Relaxed point defects in GaN (P63mc)

Each is one defect in a periodic cell, named by the atoms that it adds and removes. Nearby atoms may have rearranged, and its site needn't be the most stable one. Unless it was free, the lattice is the bulk crystal's, which may come from another functional.

Si in place of one Ga atom (Ga35N36Si, charge -1), relaxed in r2SCAN:
72
Lattice="9.5494 0 0 4.7747 8.27 0 0 0 10.3669" pbc="T T T"
Ga 9.55 7.352 0.003
N 9.55 1.837 1.767
N 3.184 1.839 1.94
N 6.366 1.839 1.941
N 4.776 4.593 1.945
N 7.957 4.593 1.939
N 11.143 4.593 1.941
N 6.365 7.349 1.939
N 12.734 7.349 1.94
N 9.55 7.351 1.951
Ga 1.596 0.914 2.556
Ga 4.774 0.916 2.589
Ga 7.952 0.914 2.559
Ga 3.186 3.675 2.591
Ga 6.364 3.675 2.592
Ga 9.549 3.678 2.557
Ga 4.774 6.427 2.59
Ga 7.959 6.43 2.587
Ga 11.14 6.431 2.588
N 1.584 0.923 4.504
N 4.775 0.922 4.54
N 7.965 0.923 4.506
N 3.183 3.675 4.541
N 6.368 3.675 4.542
N 9.55 3.666 4.505
N 4.775 6.434 4.54
N 7.956 6.431 4.538
N 11.144 6.431 4.538
Ga 3.179 1.837 5.173
Ga 6.373 1.837 5.175
Ga 9.551 1.838 5.156
Ga 4.776 4.595 5.178
Ga 7.964 4.592 5.174
Ga 11.139 4.591 5.174
Ga 6.367 7.357 5.173
Ga 9.551 7.352 5.173
Ga 12.735 7.357 5.174
N 3.174 1.832 7.138
N 6.376 1.833 7.139
N 9.548 1.838 7.102
N 4.774 4.595 7.128
N 7.968 4.589 7.138
N 11.132 4.59 7.138
N 6.366 7.363 7.138
N 9.549 7.352 7.123
N 12.732 7.362 7.138
Ga 1.574 0.928 7.763
Ga 4.774 0.914 7.762
Ga 7.973 0.927 7.764
Ga 3.182 3.675 7.761
Ga 6.365 3.676 7.761
Ga 9.55 3.656 7.764
Ga 4.774 6.431 7.762
Ga 7.96 6.434 7.761
Ga 11.136 6.434 7.762
N 4.774 0.919 9.719
N 3.183 3.677 9.714
N 6.367 3.676 9.714
N 4.776 6.433 9.714
N 7.958 6.433 9.718
N 11.14 6.433 9.719
N 1.456 1 9.767
N 8.091 0.996 9.77
N 9.552 3.516 9.769
Si 9.55 1.836 10.353
Ga 3.18 1.852 10.364
Ga 6.372 1.851 10.365
Ga 4.777 4.595 10.362
Ga 7.951 4.585 10.364
Ga 11.151 4.585 10.365
Ga 6.355 7.349 10.364
Ga 12.746 7.348 10.365

Si in place of one Ga atom (Ga69N70Si, charge +1), relaxed in r2SCAN:
140
Lattice="9.5494 5.5134 -5.1835 3.1831 11.0267 5.1835 11.141 -2.7567 5.1835" pbc="T T T"
N 9.549 7.351 -3.405
N 7.961 4.597 -3.237
N 11.14 4.597 -3.238
Ga 6.363 3.674 -2.596
Ga 9.55 3.67 -2.59
Ga 7.952 6.43 -2.616
Ga 11.146 6.43 -2.619
N 7.968 6.437 -0.671
N 11.131 6.439 -0.673
N 9.551 9.176 -0.673
N 1.455 0.998 -0.592
N 6.366 3.676 -0.646
N 9.553 3.672 -0.642
N 12.742 3.675 -0.642
N 15.946 3.677 -0.639
N 14.325 6.432 -0.645
N 12.737 9.19 -0.644
N 11.142 11.945 -0.645
Ga 6.354 1.838 -0.007
Ga 9.547 1.833 -0.003
Ga 12.731 1.837 -0.004
Ga 3.172 1.854 0.002
Ga 4.779 4.597 -0.004
Ga 7.96 4.594 -0.012
Ga 11.145 4.598 -0.014
Ga 14.335 4.596 -0.003
Ga 17.518 4.611 0.005
Ga 6.367 7.353 -0.012
Ga 9.549 7.351 -0.004
Ga 12.73 7.351 -0.01
Ga 15.912 7.354 -0.002
Ga 7.963 10.109 -0.014
Ga 11.14 10.105 -0.01
Ga 14.33 10.111 -0.002
Ga 12.733 12.859 -0.002
N 3.18 1.84 1.945
N 6.364 1.837 1.945
N 15.913 1.837 1.949
N 1.592 4.591 1.945
N 4.775 4.595 1.947
N 7.961 4.595 1.942
N 11.142 4.598 1.94
N 17.511 4.596 1.947
N 12.729 7.348 1.942
N 15.915 7.349 1.949
N 19.1 7.35 1.946
N 6.368 7.354 1.942
N 9.55 7.352 1.943
N 7.961 10.107 1.94
N 11.136 10.107 1.942
N 17.51 10.107 1.947
N 12.729 12.866 1.949
N 15.916 12.868 1.947
N 4.78 -0.918 1.952
N 9.557 1.83 1.961
N 12.722 1.829 1.961
N 14.323 4.591 1.95
N 14.324 10.108 1.95
N 9.545 12.866 1.95
Ga 4.777 0.919 2.59
Ga 7.954 0.922 2.585
Ga 11.139 0.898 2.582
Ga 14.324 0.919 2.585
Ga 3.189 3.68 2.594
Ga 6.368 3.677 2.585
Ga 9.554 3.677 2.58
Ga 12.727 3.674 2.582
Ga 15.913 3.674 2.588
Ga 4.777 6.434 2.585
Ga 7.959 6.433 2.583
Ga 11.14 6.433 2.588
Ga 14.319 6.432 2.588
Ga 17.502 6.436 2.593
Ga 20.691 6.439 2.565
Ga 6.369 9.193 2.581
Ga 9.549 9.188 2.588
Ga 12.729 9.187 2.581
Ga 15.917 9.189 2.585
Ga 19.101 9.196 2.589
Ga 7.953 11.942 2.582
Ga 11.138 11.942 2.588
Ga 14.324 11.947 2.585
Ga 17.508 11.946 2.586
Ga 15.922 14.701 2.588
N 7.96 0.918 4.538
N 14.324 0.918 4.538
N 12.719 3.647 4.539
N 6.371 3.674 4.538
N 9.565 3.651 4.538
N 15.916 3.674 4.537
N 4.777 6.436 4.538
N 7.959 6.432 4.537
N 11.143 6.428 4.543
N 14.318 6.425 4.545
N 17.507 6.436 4.541
N 3.184 9.19 4.539
N 6.353 9.213 4.538
N 9.547 9.191 4.543
N 12.729 9.186 4.537
N 15.917 9.186 4.539
N 19.105 9.196 4.541
N 7.927 11.946 4.539
N 11.132 11.943 4.545
N 14.323 11.946 4.539
N 17.51 11.946 4.544
N 20.707 11.97 4.544
N 9.685 -1.76 4.593
N 11.142 0.761 4.592
Si 11.14 -0.919 5.177
Ga 9.541 1.823 5.186
Ga 12.741 1.82 5.186
Ga 7.964 4.59 5.177
Ga 11.143 4.593 5.184
Ga 14.318 4.584 5.177
Ga 6.366 7.358 5.177
Ga 9.55 7.351 5.181
Ga 12.731 7.353 5.184
Ga 15.911 7.351 5.18
Ga 4.758 10.108 5.186
Ga 7.958 10.11 5.184
Ga 11.142 10.105 5.184
Ga 14.322 10.106 5.16
Ga 17.506 10.107 5.18
Ga 20.697 10.116 5.18
Ga 19.1 12.865 5.182
Ga 22.301 12.866 5.188
N 11.144 4.599 7.136
N 14.323 4.594 7.129
N 9.551 7.352 7.134
N 12.735 7.364 7.148
N 15.913 7.362 7.145
N 11.152 10.104 7.148
N 14.322 10.107 7.114
N 17.494 10.103 7.145
Ga 12.733 3.678 7.773
Ga 11.141 6.438 7.773
Ga 14.324 6.428 7.769
Ga 9.554 9.187 7.773
Ga 12.748 9.199 7.769
Ga 15.897 9.199 7.766

Si in place of one Ga atom (Ga35N36Si, charge +1), relaxed in HSE06:
72
Lattice="9.5494 0 0 4.7747 8.27 0 0 0 10.3669" pbc="T T T"
Ga 3.189 1.861 0.01
Ga 6.374 1.86 0.01
Ga 4.782 4.597 0.004
Ga 7.949 4.588 0.008
Ga 11.164 4.585 0.009
Ga 6.357 7.343 0.008
Ga 12.758 7.345 0.01
Ga 9.558 7.353 0.013
N 9.552 1.836 1.78
N 7.958 4.593 1.949
N 6.368 7.347 1.949
N 3.187 1.839 1.951
N 6.368 1.838 1.951
N 4.778 4.592 1.957
N 11.146 4.592 1.951
N 9.553 7.35 1.96
N 12.737 7.348 1.951
Ga 1.604 0.912 2.564
Ga 4.777 0.916 2.601
Ga 7.951 0.913 2.567
Ga 3.189 3.676 2.602
Ga 6.367 3.676 2.602
Ga 9.552 3.684 2.564
Ga 4.778 6.427 2.6
Ga 7.962 6.432 2.599
Ga 11.143 6.431 2.6
N 1.59 0.926 4.514
N 7.974 0.925 4.517
N 9.557 3.669 4.513
N 4.782 0.924 4.554
N 3.189 3.677 4.553
N 6.376 3.677 4.553
N 4.782 6.437 4.551
N 7.965 6.434 4.551
N 11.151 6.434 4.553
Ga 3.185 1.838 5.18
Ga 6.379 1.839 5.181
Ga 9.557 1.841 5.165
Ga 4.782 4.597 5.182
Ga 7.97 4.594 5.179
Ga 11.144 4.593 5.181
Ga 6.373 7.359 5.178
Ga 9.557 7.354 5.184
Ga 12.741 7.358 5.181
N 3.177 1.831 7.149
N 9.552 1.837 7.114
N 4.778 4.593 7.136
N 7.971 4.588 7.148
N 11.135 4.588 7.149
N 9.553 7.35 7.139
N 6.37 7.361 7.147
N 6.379 1.831 7.15
N 12.735 7.361 7.15
Ga 1.577 0.927 7.765
Ga 4.778 0.914 7.77
Ga 7.979 0.928 7.768
Ga 3.189 3.676 7.768
Ga 6.368 3.676 7.769
Ga 9.553 3.655 7.765
Ga 4.778 6.429 7.768
Ga 7.964 6.433 7.768
Ga 11.141 6.433 7.77
N 4.782 0.921 9.731
N 3.192 3.68 9.723
N 6.373 3.68 9.723
N 4.782 6.433 9.723
N 7.966 6.436 9.729
N 11.15 6.435 9.732
N 1.472 0.998 9.776
N 8.094 0.997 9.78
N 9.559 3.525 9.777
Si 9.559 1.838 10.361

Si in place of one Ga atom (Ga35N36Si, atomic moments summing to 0.6 μB), relaxed in HSE06:
72
Lattice="9.5494 0 0 4.7747 8.27 0 0 0 10.3669" pbc="T T T"
Ga 3.187 1.858 0.009
Ga 6.374 1.856 0.009
Ga 4.782 4.596 0.005
Ga 7.952 4.588 0.007
Ga 11.159 4.585 0.008
Ga 6.358 7.344 0.007
Ga 12.755 7.347 0.008
Ga 9.557 7.352 0.012
N 9.553 1.836 1.776
N 7.959 4.593 1.949
N 6.369 7.348 1.949
N 3.188 1.84 1.952
N 6.369 1.84 1.952
N 4.78 4.593 1.958
N 11.148 4.592 1.951
N 12.739 7.349 1.951
N 9.554 7.351 1.961
Ga 1.603 0.913 2.563
Ga 4.778 0.917 2.6
Ga 7.953 0.914 2.566
Ga 3.19 3.676 2.603
Ga 6.369 3.676 2.603
Ga 9.553 3.683 2.563
Ga 4.779 6.428 2.601
Ga 7.963 6.432 2.597
Ga 11.144 6.432 2.598
N 1.59 0.925 4.513
N 7.972 0.924 4.516
N 9.556 3.668 4.512
N 7.963 6.433 4.549
N 4.781 0.923 4.552
N 3.189 3.677 4.554
N 6.374 3.677 4.554
N 4.781 6.435 4.551
N 11.149 6.433 4.55
Ga 3.184 1.838 5.181
Ga 6.378 1.838 5.182
Ga 9.556 1.84 5.163
Ga 4.781 4.597 5.186
Ga 7.97 4.593 5.18
Ga 11.143 4.593 5.181
Ga 6.372 7.358 5.179
Ga 9.556 7.353 5.183
Ga 12.74 7.358 5.181
N 3.178 1.832 7.149
N 6.38 1.832 7.15
N 9.553 1.838 7.111
N 4.779 4.595 7.139
N 7.971 4.59 7.147
N 11.136 4.59 7.148
N 6.37 7.362 7.146
N 9.554 7.351 7.136
N 12.737 7.362 7.149
Ga 1.578 0.928 7.767
Ga 4.779 0.914 7.772
Ga 7.979 0.928 7.769
Ga 3.189 3.677 7.771
Ga 6.37 3.677 7.772
Ga 9.554 3.656 7.767
Ga 4.779 6.431 7.771
Ga 7.965 6.435 7.769
Ga 11.142 6.435 7.771
N 4.78 0.92 9.731
N 3.19 3.679 9.725
N 6.373 3.678 9.726
N 4.781 6.433 9.725
N 7.965 6.435 9.729
N 11.148 6.434 9.731
N 1.469 0.998 9.776
N 8.095 0.998 9.78
N 9.557 3.521 9.777
Si 9.558 1.837 10.36

O in place of one N atom (Ga36N35O, charge -1), loosely relaxed in r2SCAN:
72
Lattice="9.5494 0 0 4.7747 8.27 0 0 0 10.3669" pbc="T T T"
Ga 3.172 1.835 0.025
Ga 6.378 1.832 0.024
Ga 4.781 4.595 0.015
Ga 7.971 4.597 0.027
Ga 6.365 7.367 0.025
Ga 9.551 7.354 0.011
O 8.95 2.189 1.562
N 11.137 4.588 1.943
N 12.732 7.353 1.946
N 3.169 1.821 1.966
N 6.319 1.821 1.974
N 4.766 4.597 1.962
N 7.946 4.646 1.976
N 9.552 7.347 1.959
N 6.373 7.359 1.963
Ga 4.744 0.912 2.604
Ga 7.956 0.921 2.587
Ga 3.174 3.65 2.59
Ga 6.37 3.672 2.582
Ga 9.544 3.674 2.586
Ga 4.79 6.448 2.59
Ga 11.139 6.429 2.582
Ga 7.948 6.46 2.604
Ga 1.471 0.98 2.661
N 7.963 0.921 4.547
N 3.195 3.668 4.547
N 6.368 3.676 4.542
N 9.55 3.673 4.547
N 4.787 6.427 4.548
N 11.148 6.43 4.537
N 4.791 0.912 4.558
N 7.972 6.426 4.558
N 1.656 0.882 4.664
Ga 9.588 1.817 5.149
Ga 3.215 1.833 5.213
Ga 6.372 1.842 5.179
Ga 4.779 4.593 5.184
Ga 7.958 4.591 5.176
Ga 11.153 4.59 5.168
Ga 6.386 7.328 5.212
Ga 9.556 7.35 5.191
Ga 12.744 7.346 5.168
N 6.354 1.842 7.131
N 9.544 1.837 7.125
N 4.778 4.588 7.143
N 7.946 4.598 7.128
N 11.155 4.595 7.118
N 9.55 7.346 7.146
N 12.735 7.332 7.117
N 3.197 1.841 7.167
N 6.366 7.332 7.164
Ga 7.941 0.904 7.724
Ga 9.549 3.692 7.725
Ga 1.596 0.912 7.753
Ga 4.778 0.915 7.797
Ga 3.187 3.674 7.787
Ga 6.369 3.671 7.79
Ga 4.774 6.423 7.786
Ga 7.959 6.425 7.795
Ga 11.142 6.427 7.773
N 1.577 0.931 9.716
N 4.772 0.921 9.741
N 7.926 0.891 9.659
N 3.189 3.676 9.736
N 6.377 3.674 9.743
N 9.558 3.727 9.66
N 4.779 6.432 9.735
N 7.957 6.442 9.74
N 11.143 6.435 9.725
Ga 9.508 1.868 10.185
Ga 11.145 4.597 10.36
Ga 12.736 7.352 10.361

O in place of one N atom (Ga70N69O, charge +1), relaxed in r2SCAN:
140
Lattice="9.5494 5.5134 -5.1835 3.1831 11.0267 5.1835 11.141 -2.7567 5.1835" pbc="T T T"
N 7.967 4.6 -3.231
N 11.13 4.6 -3.234
O 9.549 7.351 -3.232
Ga 6.361 3.669 -2.588
Ga 9.549 3.665 -2.583
Ga 7.89 6.393 -2.566
Ga 11.208 6.394 -2.568
N 1.594 0.918 -0.622
N 6.369 3.676 -0.638
N 9.55 3.673 -0.636
N 12.731 3.677 -0.638
N 15.915 3.676 -0.633
N 7.965 6.435 -0.646
N 11.132 6.435 -0.647
N 14.32 6.433 -0.636
N 9.549 9.178 -0.648
N 12.733 9.188 -0.633
N 11.14 11.94 -0.636
Ga 3.194 1.844 -0.004
Ga 6.368 1.837 0.002
Ga 9.548 1.832 0.002
Ga 12.733 1.837 0
Ga 4.779 4.596 0.003
Ga 7.959 4.586 0.006
Ga 11.139 4.588 0.005
Ga 14.321 4.595 0.004
Ga 17.498 4.6 -0.003
Ga 9.549 7.35 0.013
Ga 6.36 7.356 0.006
Ga 12.734 7.355 0.009
Ga 15.912 7.354 0.005
Ga 7.952 10.109 0.005
Ga 11.146 10.107 0.009
Ga 14.328 10.109 0.008
Ga 12.733 12.859 0.005
N 4.771 -0.916 1.957
N 3.172 1.845 1.951
N 6.362 1.839 1.955
N 9.548 1.838 1.957
N 12.732 1.838 1.956
N 15.918 1.839 1.957
N 1.592 4.582 1.951
N 4.773 4.594 1.955
N 7.956 4.596 1.953
N 11.141 4.596 1.953
N 14.325 4.596 1.956
N 17.517 4.6 1.952
N 6.366 7.349 1.953
N 19.098 7.339 1.95
N 9.548 7.35 1.953
N 12.729 7.35 1.956
N 15.915 7.351 1.957
N 7.959 10.106 1.953
N 11.138 10.105 1.956
N 14.323 10.107 1.959
N 17.507 10.105 1.956
N 9.551 12.865 1.956
N 12.732 12.865 1.957
N 15.913 12.866 1.956
Ga 4.78 0.918 2.598
Ga 7.955 0.92 2.593
Ga 11.14 0.925 2.587
Ga 14.324 0.919 2.591
Ga 3.191 3.681 2.605
Ga 6.366 3.676 2.597
Ga 9.548 3.678 2.591
Ga 12.731 3.676 2.593
Ga 15.907 3.675 2.595
Ga 4.775 6.432 2.597
Ga 7.957 6.431 2.596
Ga 11.14 6.432 2.599
Ga 14.321 6.434 2.597
Ga 17.498 6.437 2.601
Ga 20.69 6.51 2.615
Ga 6.368 9.187 2.591
Ga 9.548 9.188 2.599
Ga 12.732 9.189 2.599
Ga 15.914 9.19 2.598
Ga 19.096 9.196 2.594
Ga 7.958 11.944 2.593
Ga 11.141 11.943 2.597
Ga 14.324 11.944 2.598
Ga 17.507 11.946 2.595
Ga 15.92 14.697 2.594
N 7.955 0.919 4.547
N 14.328 0.92 4.546
N 6.367 3.675 4.548
N 9.551 3.676 4.546
N 12.733 3.675 4.547
N 15.919 3.676 4.545
N 4.775 6.431 4.548
N 7.959 6.432 4.546
N 11.14 6.431 4.549
N 14.323 6.431 4.549
N 17.507 6.432 4.548
N 3.183 9.185 4.548
N 6.368 9.188 4.546
N 9.549 9.187 4.549
N 19.101 9.185 4.545
N 7.958 11.945 4.547
N 11.14 11.943 4.549
N 17.509 11.946 4.548
N 9.55 -1.838 4.564
N 11.142 0.92 4.562
N 12.732 9.187 4.552
N 15.916 9.189 4.551
N 14.325 11.944 4.55
N 20.691 11.943 4.551
Ga 11.143 -0.919 5.096
Ga 9.539 1.845 5.177
Ga 12.743 1.844 5.179
Ga 7.957 4.596 5.186
Ga 11.142 4.596 5.187
Ga 14.325 4.596 5.186
Ga 6.368 7.349 5.186
Ga 9.549 7.35 5.19
Ga 12.731 7.351 5.189
Ga 15.911 7.353 5.186
Ga 4.776 10.095 5.177
Ga 7.96 10.107 5.187
Ga 11.14 10.105 5.189
Ga 14.323 10.107 5.188
Ga 17.508 10.108 5.183
Ga 20.69 10.104 5.188
Ga 19.098 12.864 5.187
Ga 22.282 12.853 5.18
N 11.141 4.59 7.14
N 14.323 4.591 7.139
N 12.731 7.35 7.144
N 15.915 7.35 7.141
N 9.548 7.351 7.142
N 11.139 10.107 7.144
N 14.323 10.107 7.15
N 17.508 10.107 7.14
Ga 12.735 3.681 7.781
Ga 11.138 6.43 7.781
Ga 14.323 6.43 7.776
Ga 9.546 9.188 7.781
Ga 12.727 9.186 7.773
Ga 15.92 9.186 7.771

O in place of one N atom (Ga36N35O, charge +1), relaxed in HSE06:
72
Lattice="9.5494 0 0 4.7747 8.27 0 0 0 10.3669" pbc="T T T"
N 3.176 1.843 1.947
N 6.375 1.844 1.946
O 9.552 1.838 1.949
N 4.775 4.594 1.95
N 7.957 4.585 1.947
N 11.143 4.585 1.948
N 6.359 7.354 1.946
N 12.743 7.354 1.947
N 9.551 7.351 1.951
Ga 1.663 0.878 2.616
Ga 4.776 0.917 2.593
Ga 7.889 0.878 2.617
Ga 3.191 3.679 2.599
Ga 6.36 3.68 2.599
Ga 9.55 3.757 2.616
Ga 4.776 6.423 2.598
Ga 7.962 6.434 2.593
Ga 11.14 6.434 2.593
N 1.59 0.927 4.536
N 4.781 0.924 4.542
N 7.971 0.927 4.537
N 3.189 3.68 4.545
N 6.372 3.68 4.545
N 9.555 3.672 4.537
N 4.78 6.436 4.544
N 7.964 6.436 4.542
N 11.148 6.436 4.542
Ga 3.193 1.847 5.187
Ga 6.368 1.847 5.187
Ga 9.556 1.842 5.195
Ga 4.78 4.599 5.188
Ga 7.957 4.6 5.188
Ga 11.153 4.6 5.188
Ga 6.37 7.349 5.187
Ga 12.74 7.349 5.188
Ga 9.555 7.356 5.185
N 3.183 1.837 7.137
N 6.368 1.837 7.137
N 9.551 1.838 7.144
N 4.775 4.594 7.136
N 7.96 4.594 7.137
N 11.141 4.594 7.138
N 6.367 7.352 7.137
N 9.55 7.351 7.136
N 12.733 7.353 7.137
Ga 1.597 0.916 7.769
Ga 4.776 0.917 7.772
Ga 7.954 0.917 7.769
Ga 3.186 3.677 7.772
Ga 6.365 3.677 7.771
Ga 9.55 3.681 7.769
Ga 4.776 6.43 7.771
Ga 7.96 6.434 7.772
Ga 11.141 6.434 7.772
N 1.597 0.923 9.742
N 4.781 0.924 9.729
N 7.965 0.924 9.742
N 3.189 3.68 9.726
N 6.372 3.681 9.726
N 9.556 3.68 9.743
N 4.782 6.436 9.726
N 7.966 6.437 9.728
N 11.147 6.437 9.729
Ga 9.556 1.843 10.273
Ga 3.196 1.847 10.356
Ga 6.365 1.848 10.355
Ga 4.78 4.599 10.359
Ga 7.955 4.603 10.355
Ga 11.155 4.603 10.356
Ga 6.372 7.346 10.355
Ga 12.741 7.347 10.355
Ga 9.556 7.356 10.361

O in place of one N atom (Ga36N35O, atomic moments summing to 0.6 μB), relaxed in HSE06:
72
Lattice="9.5494 0 0 4.7747 8.27 0 0 0 10.3669" pbc="T T T"
N 3.17 1.845 1.944
N 6.361 1.846 1.943
O 9.544 1.843 1.937
N 7.946 4.593 1.944
N 11.133 4.592 1.945
N 6.352 7.357 1.946
N 9.54 7.354 1.95
N 12.729 7.357 1.946
N 4.765 4.599 1.95
Ga 1.638 0.891 2.609
Ga 4.766 0.921 2.589
Ga 7.892 0.89 2.611
Ga 3.177 3.68 2.594
Ga 6.352 3.68 2.594
Ga 9.539 3.744 2.61
Ga 4.765 6.431 2.594
Ga 7.95 6.436 2.59
Ga 11.13 6.435 2.589
N 1.581 0.926 4.54
N 4.768 0.924 4.54
N 7.953 0.926 4.541
N 3.177 3.681 4.543
N 6.358 3.682 4.543
N 9.542 3.679 4.541
N 4.768 6.437 4.543
N 7.951 6.437 4.54
N 11.134 6.437 4.541
Ga 3.181 1.847 5.183
Ga 6.354 1.848 5.184
Ga 9.542 1.844 5.183
Ga 4.768 4.6 5.183
Ga 7.944 4.602 5.184
Ga 11.14 4.601 5.184
Ga 6.359 7.35 5.183
Ga 9.543 7.357 5.182
Ga 12.727 7.35 5.183
N 3.174 1.841 7.133
N 6.354 1.841 7.134
N 9.539 1.841 7.133
N 4.765 4.597 7.134
N 7.946 4.598 7.135
N 11.132 4.598 7.134
N 6.356 7.352 7.133
N 9.539 7.353 7.134
N 12.723 7.351 7.133
Ga 1.586 0.918 7.76
Ga 4.764 0.919 7.771
Ga 7.942 0.918 7.76
Ga 3.174 3.679 7.77
Ga 6.354 3.679 7.771
Ga 9.539 3.684 7.761
Ga 4.764 6.432 7.771
Ga 7.949 6.436 7.772
Ga 11.13 6.436 7.772
N 1.587 0.924 9.725
N 4.767 0.925 9.725
N 7.949 0.924 9.725
N 3.177 3.683 9.724
N 6.358 3.684 9.724
N 9.542 3.685 9.727
N 4.768 6.438 9.724
N 7.951 6.44 9.727
N 11.134 6.44 9.727
Ga 9.543 1.844 10.277
Ga 3.18 1.849 10.356
Ga 6.356 1.848 10.355
Ga 4.768 4.601 10.362
Ga 7.946 4.603 10.356
Ga 11.14 4.603 10.356
Ga 6.358 7.353 10.357
Ga 9.543 7.358 10.362
Ga 12.728 7.353 10.357

O in place of one N atom (Ga36N35O, charge -1), loosely relaxed in HSE06:
72
Lattice="9.5494 0 0 4.7747 8.27 0 0 0 10.3669" pbc="T T T"
Ga 3.171 1.835 0.036
Ga 6.378 1.833 0.035
Ga 4.78 4.594 0.02
Ga 7.969 4.596 0.037
Ga 6.365 7.367 0.036
Ga 9.55 7.355 0.013
O 8.82 2.262 1.479
N 11.135 4.582 1.941
N 12.737 7.357 1.942
N 3.179 1.816 1.974
N 6.308 1.817 1.986
N 4.764 4.595 1.967
N 7.945 4.658 1.989
N 9.554 7.346 1.964
N 6.379 7.351 1.97
Ga 4.744 0.912 2.608
Ga 7.981 0.937 2.57
Ga 3.174 3.642 2.588
Ga 9.543 3.643 2.569
Ga 6.372 3.673 2.578
Ga 11.142 6.428 2.577
Ga 4.795 6.45 2.587
Ga 7.947 6.462 2.607
Ga 1.443 0.998 2.672
N 7.968 0.92 4.544
N 3.197 3.662 4.55
N 6.371 3.675 4.543
N 9.553 3.67 4.542
N 4.793 6.429 4.55
N 11.155 6.426 4.535
N 4.796 0.909 4.566
N 7.978 6.425 4.566
N 1.674 0.873 4.692
Ga 9.599 1.812 5.139
Ga 3.219 1.827 5.221
Ga 6.378 1.839 5.172
Ga 4.781 4.592 5.177
Ga 7.963 4.589 5.17
Ga 11.155 4.585 5.162
Ga 6.392 7.328 5.22
Ga 9.562 7.346 5.19
Ga 12.748 7.346 5.163
N 6.357 1.841 7.128
N 9.547 1.835 7.128
N 4.779 4.586 7.141
N 7.948 4.596 7.126
N 11.157 4.593 7.116
N 9.552 7.346 7.148
N 12.737 7.33 7.117
N 3.201 1.839 7.176
N 6.37 7.326 7.174
Ga 7.943 0.903 7.721
Ga 9.551 3.691 7.721
Ga 1.597 0.911 7.756
Ga 4.783 0.916 7.8
Ga 3.19 3.672 7.786
Ga 6.371 3.671 7.788
Ga 4.778 6.421 7.787
Ga 7.962 6.423 7.799
Ga 11.144 6.426 7.77
N 7.919 0.887 9.649
N 9.558 3.735 9.649
N 1.57 0.935 9.728
N 4.772 0.922 9.747
N 3.19 3.676 9.738
N 6.377 3.674 9.745
N 4.78 6.43 9.737
N 7.958 6.441 9.744
N 11.144 6.435 9.724
Ga 9.493 1.876 10.18
Ga 11.145 4.596 10.352
Ga 12.737 7.352 10.353

As in place of one Ga atom (AsGa35N36), loosely relaxed in r2SCAN:
72
Lattice="9.5494 0 0 4.7747 8.27 0 0 0 10.3669" pbc="T T T"
Ga 4.783 4.598 0.02
Ga 7.96 4.591 0.001
Ga 6.369 7.351 0
Ga 9.558 7.354 0.018
N 3.174 1.829 1.939
N 6.38 1.83 1.939
N 7.973 4.588 1.948
N 11.132 4.589 1.942
N 6.37 7.365 1.947
N 12.735 7.365 1.941
N 4.778 4.594 1.965
N 9.552 7.35 1.96
Ga 4.778 0.922 2.588
Ga 3.177 3.67 2.593
Ga 6.378 3.669 2.594
Ga 4.777 6.443 2.594
Ga 7.957 6.43 2.592
Ga 11.148 6.43 2.591
Ga 1.628 0.901 2.689
Ga 7.928 0.9 2.685
N 9.552 1.839 2.732
Ga 9.553 3.715 2.691
N 4.781 0.924 4.535
N 3.191 3.679 4.544
N 6.375 3.677 4.546
N 4.782 6.438 4.546
N 7.962 6.434 4.538
N 11.151 6.435 4.538
N 1.693 0.87 4.639
N 7.873 0.87 4.636
N 9.559 3.787 4.641
Ga 9.557 1.842 4.944
Ga 3.219 1.845 5.205
Ga 6.346 1.844 5.205
Ga 4.783 4.598 5.177
Ga 7.95 4.619 5.207
Ga 11.166 4.62 5.207
Ga 6.384 7.33 5.206
Ga 12.729 7.33 5.205
Ga 9.556 7.354 5.169
N 9.55 1.833 7.016
N 4.778 4.593 7.136
N 9.552 7.349 7.131
N 3.204 1.85 7.154
N 6.35 1.849 7.153
N 7.943 4.601 7.156
N 11.163 4.601 7.156
N 6.368 7.326 7.153
N 12.737 7.325 7.154
Ga 1.576 0.928 7.655
Ga 7.977 0.927 7.657
Ga 9.553 3.647 7.66
Ga 4.777 0.912 7.78
Ga 3.194 3.678 7.784
Ga 6.362 3.678 7.783
Ga 4.778 6.421 7.784
Ga 7.966 6.433 7.782
Ga 11.138 6.433 7.781
N 1.571 0.94 9.63
N 7.994 0.938 9.632
N 9.559 3.634 9.639
N 4.782 0.914 9.733
N 3.195 3.681 9.736
N 6.371 3.68 9.736
N 4.783 6.432 9.737
N 7.971 6.436 9.736
N 11.142 6.436 9.733
Ga 3.191 1.847 10.361
Ga 6.375 1.846 10.361
As 9.561 1.832 10.365
Ga 11.154 4.592 10.364
Ga 12.744 7.352 10.362
